Relaxed surfaces of Ti3MnO7 (P-1)

Miller indices refer to the conventional cell with roughly a = 5.6 Å, b = 7.1 Å, c = 6.9 Å, alpha = 64.1°, beta = 104.3°, gamma = 108.7°. A slab's termination, or an adsorbate's site, needn't be the most stable one. Unless it was free, the lattice is the bulk crystal's, which may come from another functional.

A (010) slab with OH added as an adsorbate (1 H, 8 Mn, 57 O and 24 Ti atoms, net moment 1 μB), relaxed in r2SCAN with the first 28 atoms held:
90
Lattice="7.7319 0 0 1.8463 9.7643 0 0 0 26.1975" pbc="T T F"
O 4.247 1.882 6.045
O 1.303 6.764 6.045
O 7.157 4.05 6.081
O 4.215 8.929 6.082
Ti 5.744 2.919 6.572
Ti 2.8 7.801 6.572
O 2.126 4.164 6.859
O 6.915 9.047 6.859
Ti 3.513 0.519 7.032
Ti 8.3 5.4 7.031
O 6.83 1.563 7.086
O 3.886 6.444 7.087
Mn 0.857 2.596 7.301
Mn 5.644 7.479 7.299
O 2.006 1.162 7.933
O 5.008 3.93 7.879
O 6.794 6.046 7.934
O 2.064 8.812 7.878
Ti 6.192 0.014 8.112
Ti 3.247 4.897 8.111
O 4.659 1.001 8.696
O 7.857 3.874 8.75
O 1.716 5.882 8.698
O 4.915 8.755 8.752
Ti 6.23 4.8 9.355
Ti 3.287 9.682 9.358
O 2.764 3.615 9.473
O 7.553 8.498 9.473
O 7.485 0.834 9.672
O 4.536 5.711 9.688
Mn 4.037 2.315 10.234
Mn 8.82 7.191 10.246
Ti 1.258 4.291 10.291
Ti 6.047 9.164 10.289
O 5.896 3.162 10.367
O 2.955 8.04 10.374
O 2.569 0.692 10.642
O 7.353 5.567 10.643
Ti 6.828 1.76 11.153
Ti 3.881 6.632 11.168
O 0.805 2.825 11.325
O 5.592 7.699 11.326
O 5.243 0.668 11.362
O 2.298 5.545 11.386
O 3.525 2.67 12.307
O 8.289 7.532 12.304
O 0.229 0.508 12.351
O 5.013 5.391 12.396
Ti 1.931 1.563 12.523
Ti 6.704 6.465 12.55
O 6.22 2.626 13.049
O 3.237 7.528 13.071
O 2.874 0.175 13.326
O 7.654 5.045 13.33
Mn 4.72 1.045 13.411
Ti 4.537 3.91 13.425
Ti 9.31 8.814 13.39
Mn 1.787 5.894 13.475
O 1.315 2.488 14.013
O 6.033 7.41 14.018
O 7.776 9.469 14.158
Ti 7.374 3.399 14.303
O 3.067 4.593 14.252
Ti 4.331 8.344 14.356
O 2.705 9.276 14.887
O 4.11 2.341 14.956
O 5.732 4.277 14.978
O 8.846 7.242 14.978
Ti 2.586 3.256 15.641
Ti 7.247 8.271 15.565
O 6.897 2.085 15.787
O 0.843 4.285 15.798
O 3.768 7.093 15.79
O 5.553 9.144 15.919
Mn 4.937 5.643 16.354
Mn 0.265 0.713 16.529
O 6.704 6.658 16.544
Ti 5.356 2.864 16.598
Ti 2.198 7.699 16.568
O 1.886 1.752 16.725
O 8.435 9.096 16.717
O 3.716 4.054 16.821
Ti 7.805 5.317 17.074
Ti 3.128 0.385 17.373
O 4.591 1.544 17.531
O 3.104 9.197 17.455
O 6.428 4.172 17.603
O 1.515 6.377 17.642
O 5.234 9.354 18.983
H 4.492 8.895 19.39

A (010) slab with O added as an adsorbate (8 Mn, 57 O and 24 Ti atoms), relaxed in r2SCAN with the first 28 atoms held:
89
Lattice="7.7319 0 0 1.8463 9.7643 0 0 0 26.1975" pbc="T T F"
O 4.247 1.882 6.045
O 1.303 6.764 6.045
O 7.157 4.05 6.081
O 4.215 8.929 6.082
Ti 5.744 2.919 6.572
Ti 2.8 7.801 6.572
O 2.126 4.164 6.859
O 6.915 9.047 6.859
Ti 3.513 0.519 7.032
Ti 8.3 5.4 7.031
O 6.83 1.563 7.086
O 3.886 6.444 7.087
Mn 0.857 2.596 7.301
Mn 5.644 7.479 7.299
O 2.006 1.162 7.933
O 5.008 3.93 7.879
O 6.794 6.046 7.934
O 2.064 8.812 7.878
Ti 6.192 0.014 8.112
Ti 3.247 4.897 8.111
O 4.659 1.001 8.696
O 7.857 3.874 8.75
O 1.716 5.882 8.698
O 4.915 8.755 8.752
Ti 6.23 4.8 9.355
Ti 3.287 9.682 9.358
O 2.764 3.615 9.473
O 7.553 8.498 9.473
O 7.485 0.836 9.673
O 4.537 5.714 9.682
Mn 4.033 2.307 10.225
Mn 8.818 7.187 10.246
Ti 1.257 4.289 10.292
Ti 6.046 9.16 10.294
O 5.889 3.162 10.366
O 2.951 8.047 10.391
O 2.576 0.685 10.641
O 7.357 5.569 10.638
Ti 6.811 1.769 11.154
Ti 3.881 6.624 11.172
O 0.812 2.82 11.33
O 5.6 7.699 11.332
O 5.25 0.652 11.373
O 2.303 5.54 11.374
O 0.242 0.509 12.326
O 3.531 2.631 12.299
O 8.324 7.501 12.348
O 5.018 5.394 12.372
Ti 1.966 1.595 12.519
Ti 6.684 6.443 12.562
O 6.233 2.586 13.041
O 3.225 7.493 13.092
O 2.838 0.137 13.346
O 7.669 5.031 13.303
Ti 9.378 8.826 13.296
Mn 4.736 1.001 13.457
Ti 4.515 3.927 13.452
Mn 1.772 5.904 13.479
O 1.322 2.473 14.016
O 6.025 7.383 14.022
O 3.024 4.577 14.194
O 7.834 9.381 14.155
Ti 7.358 3.397 14.292
Ti 4.373 8.332 14.394
O 4.111 2.374 14.949
O 5.732 4.332 14.889
O 2.639 9.087 14.932
O 8.664 6.942 15.347
Ti 7.206 8.358 15.637
Ti 2.526 3.239 15.67
O 6.885 2.12 15.786
O 0.839 4.264 15.781
O 5.541 9.205 15.821
O 3.82 6.992 15.916
Mn 0.271 0.766 16.54
Ti 5.307 2.895 16.538
Mn 5.004 5.651 16.603
O 6.478 6.835 16.646
O 1.822 1.85 16.697
O 3.732 4.208 16.748
Ti 2.252 7.732 16.657
O 8.454 9.14 16.736
Ti 7.917 5.635 16.79
O 6.285 4.485 17.367
Ti 3.185 0.283 17.513
O 4.579 1.684 17.543
O 3.11 9.247 17.47
O 1.506 6.429 17.75
O 5.533 9.108 18.731

A (010) slab (8 Mn, 56 O and 24 Ti atoms), relaxed in r2SCAN with the first 28 atoms held:
88
Lattice="7.7319 0 0 1.8463 9.7643 0 0 0 26.1975" pbc="T T F"
O 4.247 1.882 6.045
O 1.303 6.764 6.045
O 7.157 4.05 6.081
O 4.215 8.929 6.082
Ti 5.744 2.919 6.572
Ti 2.8 7.801 6.572
O 2.126 4.164 6.859
O 6.915 9.047 6.859
Ti 3.513 0.519 7.032
Ti 8.3 5.4 7.031
O 6.83 1.563 7.086
O 3.886 6.444 7.087
Mn 0.857 2.596 7.301
Mn 5.644 7.479 7.299
O 2.006 1.162 7.933
O 5.008 3.93 7.879
O 6.794 6.046 7.934
O 2.064 8.812 7.878
Ti 6.192 0.014 8.112
Ti 3.247 4.897 8.111
O 4.659 1.001 8.696
O 7.857 3.874 8.75
O 1.716 5.882 8.698
O 4.915 8.755 8.752
Ti 6.23 4.8 9.355
Ti 3.287 9.682 9.358
O 2.764 3.615 9.473
O 7.553 8.498 9.473
O 7.481 0.833 9.674
O 4.538 5.717 9.678
Mn 4.03 2.305 10.227
Mn 8.818 7.188 10.249
Ti 1.257 4.284 10.293
Ti 6.049 9.16 10.299
O 5.884 3.161 10.358
O 2.952 8.044 10.385
O 2.573 0.684 10.643
O 7.355 5.572 10.644
Ti 6.811 1.773 11.153
Ti 3.883 6.623 11.16
O 0.803 2.818 11.316
O 5.596 7.705 11.345
O 5.246 0.65 11.385
O 2.302 5.544 11.376
O 0.229 0.509 12.332
O 3.523 2.647 12.289
O 5.022 5.388 12.37
O 8.328 7.514 12.364
Ti 1.978 1.575 12.517
Ti 6.698 6.43 12.563
O 6.21 2.621 13.027
O 3.226 7.496 13.074
O 2.836 0.139 13.349
O 7.657 5.037 13.317
Ti 9.383 8.834 13.318
Ti 4.561 3.898 13.422
Mn 4.751 0.961 13.494
Mn 1.765 5.905 13.473
O 1.282 2.46 13.985
O 6.055 7.345 14.061
O 3.049 4.599 14.185
O 7.879 9.374 14.228
Ti 7.348 3.384 14.324
Ti 4.384 8.255 14.357
O 4.118 2.365 14.919
O 5.703 4.348 14.927
O 2.665 9.09 14.968
O 8.7 6.882 15.355
Ti 2.596 3.32 15.568
O 6.764 2.15 15.706
Ti 7.322 8.239 15.702
O 0.849 4.209 15.787
O 3.823 7.032 15.797
O 5.595 9.216 15.805
Mn 0.204 0.753 16.352
Mn 5.013 5.648 16.497
O 1.966 1.747 16.583
Ti 5.34 2.939 16.641
Ti 2.387 7.764 16.746
O 3.691 4.072 16.805
Ti 8.003 5.603 16.84
O 6.616 6.852 16.823
O 8.519 8.981 16.864
Ti 3.092 0.474 17.158
O 6.388 4.278 17.423
O 4.544 1.506 17.626
O 3.484 9.043 17.642
O 1.638 6.36 17.756

A (010) slab with O2H added as an adsorbate (1 H, 8 Mn, 58 O and 24 Ti atoms, net moment 1 μB), relaxed in r2SCAN with the first 28 atoms held:
91
Lattice="7.7319 0 0 1.8463 9.7643 0 0 0 26.1975" pbc="T T F"
O 4.247 1.882 6.045
O 1.303 6.764 6.045
O 7.157 4.05 6.081
O 4.215 8.929 6.082
Ti 5.744 2.919 6.572
Ti 2.8 7.801 6.572
O 2.126 4.164 6.859
O 6.915 9.047 6.859
Ti 3.513 0.519 7.032
Ti 8.3 5.4 7.031
O 6.83 1.563 7.086
O 3.886 6.444 7.087
Mn 0.857 2.596 7.301
Mn 5.644 7.479 7.299
O 2.006 1.162 7.933
O 5.008 3.93 7.879
O 6.794 6.046 7.934
O 2.064 8.812 7.878
Ti 6.192 0.014 8.112
Ti 3.247 4.897 8.111
O 4.659 1.001 8.696
O 7.857 3.874 8.75
O 1.716 5.882 8.698
O 4.915 8.755 8.752
Ti 6.23 4.8 9.355
Ti 3.287 9.682 9.358
O 2.764 3.615 9.473
O 7.553 8.498 9.473
O 7.479 0.828 9.687
O 4.541 5.715 9.673
Mn 4.03 2.308 10.248
Mn 8.822 7.196 10.238
Ti 1.259 4.283 10.29
Ti 6.047 9.171 10.293
O 5.897 3.158 10.375
O 2.951 8.045 10.368
O 2.563 0.685 10.644
O 7.358 5.572 10.644
Ti 6.822 1.75 11.166
Ti 3.884 6.643 11.152
O 0.801 2.818 11.328
O 5.594 7.706 11.326
O 5.24 0.662 11.386
O 2.3 5.548 11.363
O 3.5 2.649 12.305
O 8.313 7.546 12.311
O 0.221 0.51 12.396
O 5.017 5.388 12.351
Ti 6.72 6.444 12.527
Ti 1.909 1.579 12.553
O 6.176 2.64 13.07
O 3.276 7.505 13.05
O 2.861 0.162 13.329
O 7.664 5.055 13.329
Ti 4.521 3.93 13.384
Mn 1.778 5.929 13.413
Ti 9.319 8.796 13.429
Mn 4.725 1.009 13.473
O 1.245 2.525 14.021
O 6.097 7.369 14.013
O 2.986 4.586 14.16
Ti 4.423 8.281 14.306
O 7.851 9.472 14.251
Ti 7.269 3.454 14.352
O 5.647 4.389 14.884
O 4.057 2.356 14.986
O 8.9 7.221 14.966
O 2.784 9.162 14.976
Ti 2.47 3.387 15.564
Ti 7.36 8.133 15.647
O 6.711 2.211 15.793
O 3.945 6.965 15.79
O 5.624 9.173 15.795
O 8.498 4.267 15.918
Mn 0.148 0.758 16.364
Mn 5.06 5.604 16.52
O 1.912 1.79 16.554
Ti 5.143 2.812 16.576
Ti 2.388 7.732 16.596
O 3.656 4.216 16.722
O 6.662 6.646 16.71
O 8.494 8.936 16.822
Ti 3.006 0.435 17.073
O 6.071 4.329 17.446
Ti 7.889 5.215 17.379
O 4.456 1.492 17.642
O 1.627 6.434 17.553
O 3.475 9.063 17.599
O 8.404 4.205 18.878
O 7.785 5.356 19.521
H 8.565 5.887 19.763

A (010) slab with O2H added as an adsorbate (1 H, 8 Mn, 58 O and 24 Ti atoms, net moment 1 μB), relaxed in r2SCAN with the first 28 atoms held:
91
Lattice="7.7319 0 0 1.8463 9.7643 0 0 0 26.1975" pbc="T T F"
O 4.247 1.882 6.045
O 1.303 6.764 6.045
O 7.157 4.05 6.081
O 4.215 8.929 6.082
Ti 5.744 2.919 6.572
Ti 2.8 7.801 6.572
O 2.126 4.164 6.859
O 6.915 9.047 6.859
Ti 3.513 0.519 7.032
Ti 8.3 5.4 7.031
O 6.83 1.563 7.086
O 3.886 6.444 7.087
Mn 0.857 2.596 7.301
Mn 5.644 7.479 7.299
O 2.006 1.162 7.933
O 5.008 3.93 7.879
O 6.794 6.046 7.934
O 2.064 8.812 7.878
Ti 6.192 0.014 8.112
Ti 3.247 4.897 8.111
O 4.659 1.001 8.696
O 7.857 3.874 8.75
O 1.716 5.882 8.698
O 4.915 8.755 8.752
Ti 6.23 4.8 9.355
Ti 3.287 9.682 9.358
O 2.764 3.615 9.473
O 7.553 8.498 9.473
O 7.479 0.829 9.687
O 4.541 5.717 9.672
Mn 4.031 2.31 10.246
Mn 8.825 7.197 10.236
Ti 1.258 4.284 10.289
Ti 6.047 9.173 10.291
O 5.898 3.159 10.374
O 2.952 8.045 10.367
O 2.564 0.686 10.644
O 7.359 5.574 10.643
Ti 6.823 1.751 11.167
Ti 3.885 6.642 11.152
O 0.802 2.818 11.326
O 5.595 7.707 11.327
O 5.24 0.664 11.386
O 2.3 5.551 11.363
O 3.499 2.652 12.303
O 8.314 7.552 12.311
O 0.221 0.513 12.398
O 5.017 5.392 12.351
Ti 1.911 1.584 12.55
Ti 6.718 6.449 12.524
O 6.177 2.646 13.07
O 3.276 7.511 13.052
O 2.863 0.166 13.331
O 7.662 5.058 13.328
Ti 4.519 3.933 13.386
Mn 1.774 5.932 13.411
Ti 9.32 8.796 13.432
Mn 4.728 1.011 13.474
O 1.244 2.53 14.018
O 6.1 7.372 14.014
O 2.985 4.591 14.154
Ti 4.429 8.285 14.302
O 7.851 9.474 14.255
Ti 7.27 3.462 14.352
O 5.644 4.391 14.889
O 4.055 2.359 14.977
O 8.901 7.226 14.961
O 2.787 9.164 14.985
Ti 2.465 3.388 15.557
Ti 7.368 8.132 15.651
O 6.711 2.213 15.791
O 3.953 6.971 15.79
O 5.63 9.174 15.8
O 8.496 4.277 15.911
Mn 0.145 0.767 16.374
Mn 5.058 5.599 16.524
O 1.912 1.788 16.551
Ti 5.142 2.817 16.569
Ti 2.414 7.755 16.596
O 3.646 4.219 16.712
O 6.671 6.637 16.717
O 8.503 8.937 16.825
Ti 3.015 0.443 17.074
Ti 7.952 5.261 17.378
O 6.036 4.318 17.46
O 1.655 6.431 17.546
O 4.454 1.498 17.645
O 3.479 9.062 17.603
O 8.34 4.156 18.844
H 6.681 4.752 19.545
O 7.55 5.191 19.486

A (010) slab with O2H added as an adsorbate (1 H, 8 Mn, 58 O and 24 Ti atoms, net moment 1 μB), relaxed in r2SCAN with the first 28 atoms held:
91
Lattice="7.7319 0 0 1.8463 9.7643 0 0 0 26.1975" pbc="T T F"
O 4.247 1.882 6.045
O 1.303 6.764 6.045
O 7.157 4.05 6.081
O 4.215 8.929 6.082
Ti 5.744 2.919 6.572
Ti 2.8 7.801 6.572
O 2.126 4.164 6.859
O 6.915 9.047 6.859
Ti 3.513 0.519 7.032
Ti 8.3 5.4 7.031
O 6.83 1.563 7.086
O 3.886 6.444 7.087
Mn 0.857 2.596 7.301
Mn 5.644 7.479 7.299
O 2.006 1.162 7.933
O 5.008 3.93 7.879
O 6.794 6.046 7.934
O 2.064 8.812 7.878
Ti 6.192 0.014 8.112
Ti 3.247 4.897 8.111
O 4.659 1.001 8.696
O 7.857 3.874 8.75
O 1.716 5.882 8.698
O 4.915 8.755 8.752
Ti 6.23 4.8 9.355
Ti 3.287 9.682 9.358
O 2.764 3.615 9.473
O 7.553 8.498 9.473
O 7.479 0.828 9.688
O 4.542 5.716 9.672
Mn 4.032 2.309 10.246
Mn 8.826 7.197 10.235
Ti 1.258 4.283 10.289
Ti 6.047 9.172 10.291
O 5.898 3.158 10.374
O 2.953 8.044 10.367
O 2.564 0.685 10.643
O 7.359 5.574 10.642
Ti 6.822 1.75 11.169
Ti 3.886 6.642 11.152
O 0.802 2.817 11.325
O 5.595 7.707 11.326
O 5.241 0.662 11.386
O 2.3 5.55 11.363
O 3.501 2.65 12.302
O 5.019 5.389 12.35
O 8.315 7.551 12.309
O 0.223 0.509 12.397
Ti 1.913 1.582 12.549
Ti 6.722 6.447 12.522
O 6.18 2.644 13.069
O 3.279 7.507 13.051
O 2.863 0.162 13.33
O 7.663 5.057 13.327
Ti 4.523 3.93 13.384
Mn 1.777 5.927 13.412
Ti 9.323 8.794 13.432
Mn 4.731 1.007 13.477
O 1.244 2.526 14.015
O 6.104 7.372 14.013
O 2.989 4.586 14.152
Ti 4.432 8.281 14.301
O 7.856 9.472 14.256
Ti 7.272 3.462 14.356
O 5.646 4.39 14.889
O 4.055 2.357 14.976
O 8.903 7.221 14.96
O 2.79 9.16 14.984
Ti 2.467 3.381 15.553
Ti 7.372 8.124 15.652
O 6.71 2.212 15.79
O 3.956 6.966 15.786
O 5.633 9.17 15.799
O 8.496 4.27 15.908
Mn 7.874 0.764 16.368
O 1.912 1.78 16.547
Mn 5.057 5.595 16.526
Ti 5.143 2.817 16.574
Ti 2.419 7.754 16.598
O 3.643 4.217 16.711
O 6.673 6.631 16.715
O 8.507 8.931 16.826
Ti 3.016 0.438 17.072
Ti 7.962 5.26 17.377
O 6.028 4.309 17.467
O 1.663 6.425 17.545
O 4.454 1.495 17.644
O 3.486 9.052 17.604
O 8.338 4.168 18.857
H 6.639 4.757 19.457
O 7.51 5.196 19.468

A (010) slab (8 Mn, 56 O and 24 Ti atoms), relaxed in r2SCAN with the first 28 atoms held:
88
Lattice="7.7319 0 0 1.8463 9.7643 0 0 0 26.1975" pbc="T T F"
O 4.247 1.882 6.045
O 1.303 6.764 6.045
O 7.157 4.05 6.081
O 4.215 8.929 6.082
Ti 5.744 2.919 6.572
Ti 2.8 7.801 6.572
O 2.126 4.164 6.859
O 6.915 9.047 6.859
Ti 3.513 0.519 7.032
Ti 8.3 5.4 7.031
O 6.83 1.563 7.086
O 3.886 6.444 7.087
Mn 0.857 2.596 7.301
Mn 5.644 7.479 7.299
O 2.006 1.162 7.933
O 5.008 3.93 7.879
O 6.794 6.046 7.934
O 2.064 8.812 7.878
Ti 6.192 0.014 8.112
Ti 3.247 4.897 8.111
O 4.659 1.001 8.696
O 7.857 3.874 8.75
O 1.716 5.882 8.698
O 4.915 8.755 8.752
Ti 6.23 4.8 9.355
Ti 3.287 9.682 9.358
O 2.764 3.615 9.473
O 7.553 8.498 9.473
O 7.481 0.831 9.678
O 4.538 5.713 9.679
Mn 4.033 2.312 10.243
Mn 8.822 7.193 10.242
Ti 1.259 4.285 10.292
Ti 6.048 9.167 10.292
O 5.895 3.159 10.369
O 2.952 8.042 10.369
O 2.566 0.691 10.643
O 7.356 5.572 10.642
Ti 6.824 1.756 11.157
Ti 3.882 6.637 11.156
O 0.801 2.821 11.325
O 5.591 7.703 11.326
O 5.241 0.664 11.378
O 2.298 5.545 11.378
O 3.517 2.661 12.317
O 8.307 7.543 12.318
O 0.225 0.505 12.369
O 5.014 5.387 12.369
Ti 1.937 1.57 12.536
Ti 6.724 6.452 12.537
O 6.192 2.635 13.052
O 3.249 7.517 13.052
O 2.864 0.165 13.325
O 7.653 5.047 13.326
Ti 4.559 3.924 13.404
Ti 9.348 8.806 13.402
Mn 4.727 1.014 13.454
Mn 1.784 5.896 13.454
O 1.278 2.494 14.016
O 6.066 7.375 14.016
O 3.053 4.59 14.221
O 7.842 9.472 14.221
Ti 7.321 3.407 14.335
Ti 4.376 8.289 14.336
O 5.689 4.337 14.942
O 2.747 9.217 14.943
O 4.099 2.324 15
O 8.888 7.205 15.002
Ti 2.568 3.31 15.583
Ti 7.358 8.192 15.585
O 6.752 2.165 15.761
O 0.808 4.276 15.818
O 3.81 7.045 15.761
O 5.597 9.158 15.817
Mn 0.172 0.731 16.39
Mn 4.961 5.612 16.393
O 1.928 1.763 16.61
O 6.717 6.646 16.609
Ti 5.246 2.807 16.666
Ti 2.304 7.689 16.665
O 3.692 4.043 16.835
O 8.481 8.925 16.836
Ti 3.014 0.406 17.123
Ti 7.804 5.29 17.123
O 6.392 4.16 17.614
O 3.45 9.039 17.615
O 4.512 1.443 17.651
O 1.569 6.326 17.652

A (010) slab with OH added as an adsorbate (1 H, 8 Mn, 57 O and 24 Ti atoms, net moment 1 μB), relaxed in r2SCAN with the first 28 atoms held:
90
Lattice="7.7319 0 0 1.8463 9.7643 0 0 0 26.1975" pbc="T T F"
O 4.247 1.882 6.045
O 1.303 6.764 6.045
O 7.157 4.05 6.081
O 4.215 8.929 6.082
Ti 5.744 2.919 6.572
Ti 2.8 7.801 6.572
O 2.126 4.164 6.859
O 6.915 9.047 6.859
Ti 3.513 0.519 7.032
Ti 8.3 5.4 7.031
O 6.83 1.563 7.086
O 3.886 6.444 7.087
Mn 0.857 2.596 7.301
Mn 5.644 7.479 7.299
O 2.006 1.162 7.933
O 5.008 3.93 7.879
O 6.794 6.046 7.934
O 2.064 8.812 7.878
Ti 6.192 0.014 8.112
Ti 3.247 4.897 8.111
O 4.659 1.001 8.696
O 7.857 3.874 8.75
O 1.716 5.882 8.698
O 4.915 8.755 8.752
Ti 6.23 4.8 9.355
Ti 3.287 9.682 9.358
O 2.764 3.615 9.473
O 7.553 8.498 9.473
O 7.484 0.826 9.681
O 4.533 5.719 9.675
Mn 8.831 7.201 10.239
Mn 4.031 2.307 10.251
Ti 1.265 4.283 10.299
Ti 6.047 9.166 10.292
O 5.894 3.16 10.356
O 2.952 8.045 10.375
O 2.568 0.683 10.647
O 7.353 5.584 10.644
Ti 6.82 1.755 11.162
Ti 3.886 6.641 11.151
O 0.808 2.814 11.319
O 5.581 7.708 11.322
O 5.241 0.662 11.375
O 2.302 5.545 11.395
O 3.534 2.624 12.342
O 8.298 7.582 12.3
O 0.212 0.494 12.393
O 5.012 5.406 12.351
Ti 1.939 1.551 12.541
Ti 6.766 6.44 12.505
O 6.193 2.65 12.995
O 3.222 7.537 13.103
O 7.685 5.069 13.298
O 2.844 0.138 13.362
Ti 4.607 3.94 13.373
Ti 9.324 8.791 13.423
Mn 4.725 1.011 13.465
Mn 1.841 5.841 13.509
O 1.302 2.485 13.989
O 6.059 7.378 14.003
O 7.812 9.443 14.231
Ti 7.343 3.376 14.314
O 3.099 4.504 14.283
Ti 4.407 8.267 14.364
O 5.713 4.335 14.86
O 8.891 7.194 14.968
O 4.117 2.163 15.124
O 2.695 9.26 15.086
O 6.727 2.102 15.578
Ti 2.654 3.189 15.633
Ti 7.33 8.115 15.561
O 0.824 4.233 15.8
O 3.814 6.979 15.757
O 5.584 9.074 15.843
Mn 4.956 5.485 16.386
Mn 7.779 0.656 16.471
O 1.777 1.676 16.583
O 6.729 6.583 16.563
Ti 2.34 7.648 16.673
Ti 5.37 2.592 16.834
O 8.477 8.895 16.831
O 3.771 3.877 16.91
Ti 2.92 0.342 17.107
Ti 7.827 5.228 17.097
O 6.367 4.135 17.564
O 1.572 6.277 17.63
O 3.431 8.921 17.68
O 4.328 1.306 17.771
O 6.915 1.526 17.918
H 6.469 0.855 18.452

A (010) slab with O added as an adsorbate (8 Mn, 57 O and 24 Ti atoms, net moment 2 μB), relaxed in r2SCAN with the first 28 atoms held:
89
Lattice="7.7319 0 0 1.8463 9.7643 0 0 0 26.1975" pbc="T T F"
O 4.247 1.882 6.045
O 1.303 6.764 6.045
O 7.157 4.05 6.081
O 4.215 8.929 6.082
Ti 5.744 2.919 6.572
Ti 2.8 7.801 6.572
O 2.126 4.164 6.859
O 6.915 9.047 6.859
Ti 3.513 0.519 7.032
Ti 8.3 5.4 7.031
O 6.83 1.563 7.086
O 3.886 6.444 7.087
Mn 0.857 2.596 7.301
Mn 5.644 7.479 7.299
O 2.006 1.162 7.933
O 5.008 3.93 7.879
O 6.794 6.046 7.934
O 2.064 8.812 7.878
Ti 6.192 0.014 8.112
Ti 3.247 4.897 8.111
O 4.659 1.001 8.696
O 7.857 3.874 8.75
O 1.716 5.882 8.698
O 4.915 8.755 8.752
Ti 6.23 4.8 9.355
Ti 3.287 9.682 9.358
O 2.764 3.615 9.473
O 7.553 8.498 9.473
O 7.478 0.833 9.678
O 4.535 5.722 9.675
Mn 8.824 7.196 10.239
Mn 4.023 2.303 10.256
Ti 1.261 4.284 10.294
Ti 6.041 9.166 10.29
O 5.889 3.167 10.383
O 2.947 8.045 10.371
O 2.566 0.681 10.64
O 7.356 5.575 10.643
Ti 6.827 1.749 11.157
Ti 3.883 6.649 11.15
O 0.803 2.816 11.318
O 5.591 7.7 11.323
O 5.239 0.664 11.364
O 2.304 5.545 11.38
O 3.523 2.628 12.347
O 5.008 5.401 12.346
O 8.306 7.538 12.313
O 0.204 0.507 12.377
Ti 6.76 6.456 12.524
Ti 1.899 1.586 12.583
O 6.163 2.608 13.078
O 3.232 7.543 13.093
O 2.831 0.145 13.347
O 7.64 5.026 13.327
Mn 4.689 1.021 13.414
Ti 4.589 3.954 13.356
Ti 9.33 8.825 13.444
Mn 1.798 5.873 13.455
O 1.223 2.518 13.992
O 6.059 7.381 13.997
O 3.073 4.538 14.205
O 7.784 9.454 14.175
Ti 7.267 3.402 14.385
Ti 4.395 8.281 14.368
O 5.654 4.279 14.912
O 8.875 7.211 14.963
O 2.709 9.295 15.023
O 3.885 2.052 15.161
Ti 7.32 8.178 15.57
Ti 2.472 3.434 15.668
O 8.469 4.333 15.817
O 3.834 7.017 15.759
O 6.923 2.027 15.872
O 5.624 9.091 15.854
Mn 4.912 5.454 16.403
Ti 3.499 0.987 16.588
O 6.669 6.602 16.571
Ti 2.315 7.69 16.584
Mn 0.334 0.605 16.696
O 1.827 1.78 16.673
O 8.468 9.053 16.717
O 3.441 4.209 16.862
Ti 7.863 5.399 17.179
O 3.133 9.078 17.506
Ti 6.26 2.439 17.556
O 1.547 6.419 17.693
O 4.647 1.579 17.829
O 6.629 4.231 17.951
O 7.478 1.376 18.245

A (010) slab with O2H added as an adsorbate (1 H, 8 Mn, 58 O and 24 Ti atoms, net moment 1 μB), relaxed in r2SCAN with the first 28 atoms held:
91
Lattice="7.7319 0 0 1.8463 9.7643 0 0 0 26.1975" pbc="T T F"
O 4.247 1.882 6.045
O 1.303 6.764 6.045
O 7.157 4.05 6.081
O 4.215 8.929 6.082
Ti 5.744 2.919 6.572
Ti 2.8 7.801 6.572
O 2.126 4.164 6.859
O 6.915 9.047 6.859
Ti 3.513 0.519 7.032
Ti 8.3 5.4 7.031
O 6.83 1.563 7.086
O 3.886 6.444 7.087
Mn 0.857 2.596 7.301
Mn 5.644 7.479 7.299
O 2.006 1.162 7.933
O 5.008 3.93 7.879
O 6.794 6.046 7.934
O 2.064 8.812 7.878
Ti 6.192 0.014 8.112
Ti 3.247 4.897 8.111
O 4.659 1.001 8.696
O 7.857 3.874 8.75
O 1.716 5.882 8.698
O 4.915 8.755 8.752
Ti 6.23 4.8 9.355
Ti 3.287 9.682 9.358
O 2.764 3.615 9.473
O 7.553 8.498 9.473
O 7.485 0.825 9.68
O 4.533 5.715 9.682
Mn 4.035 2.312 10.241
Ti 1.262 4.29 10.292
Mn 8.825 7.201 10.256
Ti 6.047 9.163 10.291
O 5.896 3.158 10.357
O 2.956 8.042 10.374
O 2.569 0.689 10.645
O 7.351 5.577 10.644
Ti 6.823 1.758 11.16
Ti 3.886 6.635 11.159
O 0.807 2.817 11.311
O 5.582 7.704 11.324
O 5.24 0.663 11.371
O 2.296 5.549 11.388
O 3.54 2.654 12.319
O 8.288 7.56 12.319
O 0.213 0.509 12.387
O 5.013 5.386 12.372
Ti 1.937 1.563 12.522
Ti 6.735 6.446 12.531
O 6.214 2.642 13.013
O 3.213 7.545 13.089
O 2.839 0.162 13.349
O 7.661 5.057 13.314
Mn 4.716 1.012 13.434
Ti 4.599 3.906 13.402
Ti 9.313 8.82 13.436
Mn 1.807 5.875 13.48
O 1.326 2.517 13.978
O 6.012 7.373 14.011
O 7.78 9.446 14.216
Ti 7.363 3.373 14.317
O 3.112 4.588 14.258
Ti 4.356 8.3 14.36
O 4.148 2.295 14.986
O 5.75 4.291 14.953
O 8.857 7.189 14.992
O 2.66 9.271 15.028
O 6.786 2.068 15.646
Ti 2.652 3.261 15.591
Ti 7.303 8.156 15.573
O 0.854 4.245 15.784
O 3.771 7.051 15.767
O 5.555 9.123 15.846
Mn 4.922 5.574 16.321
O 1.92 1.719 16.528
Mn 7.843 0.717 16.562
O 6.672 6.596 16.579
Ti 5.363 2.713 16.741
Ti 2.263 7.694 16.657
O 8.407 8.881 16.827
O 3.794 3.961 16.862
Ti 2.97 0.388 17.136
Ti 7.83 5.281 17.056
O 4.436 1.403 17.649
O 1.549 6.294 17.636
O 3.336 9.052 17.611
O 6.495 4.082 17.652
O 7.063 1.392 18.122
H 7.504 3.074 18.706
O 7.934 2.202 18.872
